Relaxed surfaces of WMo (Cmmm)

Miller indices refer to the conventional cell with roughly a = 3.2 Å, b = 4.5 Å, c = 4.5 Å. A slab's termination, or an adsorbate's site, needn't be the most stable one. Unless it was free, the lattice is the bulk crystal's, which may come from another functional.

A (001) slab (2 Mo and 2 W atoms), relaxed in r2SCAN with the first 2 atoms held:
4
Lattice="2.7373 0 0 -0.914 2.5802 0 0 0 21.4425" pbc="T T F"
W 0 0 6.195
Mo 0.912 1.29 8.354
W 0 0 10.601
Mo 0.912 1.29 12.741

A (001) slab with CO added as an adsorbate (1 C, 8 Mo, 1 O and 8 W atoms), relaxed in r2SCAN with the first 8 atoms held:
18
Lattice="5.4747 0 0 -1.8279 5.1605 0 0 0 21.4425" pbc="T T F"
W 0 0 6.195
W 2.737 0 6.195
W -0.914 2.58 6.195
W 1.823 2.58 6.195
Mo 0.912 1.29 8.354
Mo 3.649 1.29 8.354
Mo -0.002 3.87 8.354
Mo 2.735 3.87 8.354
W -0.906 2.578 10.589
W 1.827 2.562 10.639
W 0.889 5.15 10.557
W 3.635 5.153 10.628
Mo 2.738 3.905 12.735
Mo 3.739 1.327 12.798
Mo 0.022 3.937 12.81
Mo 1.059 1.243 12.852
C -0.609 2.187 14.142
O 0.458 2.65 14.651

A (001) slab with CO added as an adsorbate (1 C, 8 Mo, 1 O and 8 W atoms), relaxed in r2SCAN with the first 8 atoms held:
18
Lattice="5.4747 0 0 -1.8279 5.1605 0 0 0 21.4425" pbc="T T F"
W 0 0 6.195
W 2.737 0 6.195
W -0.914 2.58 6.195
W 1.823 2.58 6.195
Mo 0.912 1.29 8.354
Mo 3.649 1.29 8.354
Mo -0.002 3.87 8.354
Mo 2.735 3.87 8.354
W 2.738 0.001 10.536
W -0.912 2.584 10.591
W 1.811 2.578 10.638
W 3.647 5.149 10.637
Mo 0.943 1.225 12.771
Mo 3.699 1.361 12.801
Mo 0.028 3.918 12.832
Mo 2.662 3.881 12.772
C 4.487 2.493 14.221
O -0.406 3.329 14.935

A (001) slab with CO added as an adsorbate (1 C, 8 Mo, 1 O and 8 W atoms), relaxed in r2SCAN with the first 8 atoms held:
18
Lattice="5.4747 0 0 -1.8279 5.1605 0 0 0 21.4425" pbc="T T F"
Mo 0.912 1.29 6.213
Mo 3.649 1.29 6.213
Mo -0.002 3.87 6.213
Mo 2.735 3.87 6.213
W 0 0 8.354
W 2.737 0 8.354
W -0.914 2.58 8.354
W 1.823 2.58 8.354
Mo 2.736 3.872 10.541
Mo 0.915 1.295 10.587
Mo 3.638 1.287 10.631
Mo -0.002 3.859 10.631
W 0.025 0.037 12.829
W 4.516 2.59 12.762
W 0.932 5.122 12.762
W 1.857 2.628 12.863
C 0.836 1.189 14.219
O 1.432 2.038 14.93

A (001) slab with CO added as an adsorbate (1 C, 8 Mo, 1 O and 8 W atoms), relaxed in r2SCAN with the first 8 atoms held:
18
Lattice="5.4747 0 0 -1.8279 5.1605 0 0 0 21.4425" pbc="T T F"
W 0 0 6.195
W 2.737 0 6.195
W -0.914 2.58 6.195
W 1.823 2.58 6.195
Mo 0.912 1.29 8.354
Mo 3.649 1.29 8.354
Mo -0.002 3.87 8.354
Mo 2.735 3.87 8.354
W 2.718 0.014 10.627
W -0.899 2.57 10.61
W 1.836 2.587 10.588
W 3.645 5.146 10.588
Mo 2.76 3.852 12.723
Mo 3.63 1.292 12.763
Mo -0.01 3.887 12.763
Mo 0.89 1.305 12.858
C -0.061 1.977 14.504
O -0.507 2.293 15.54
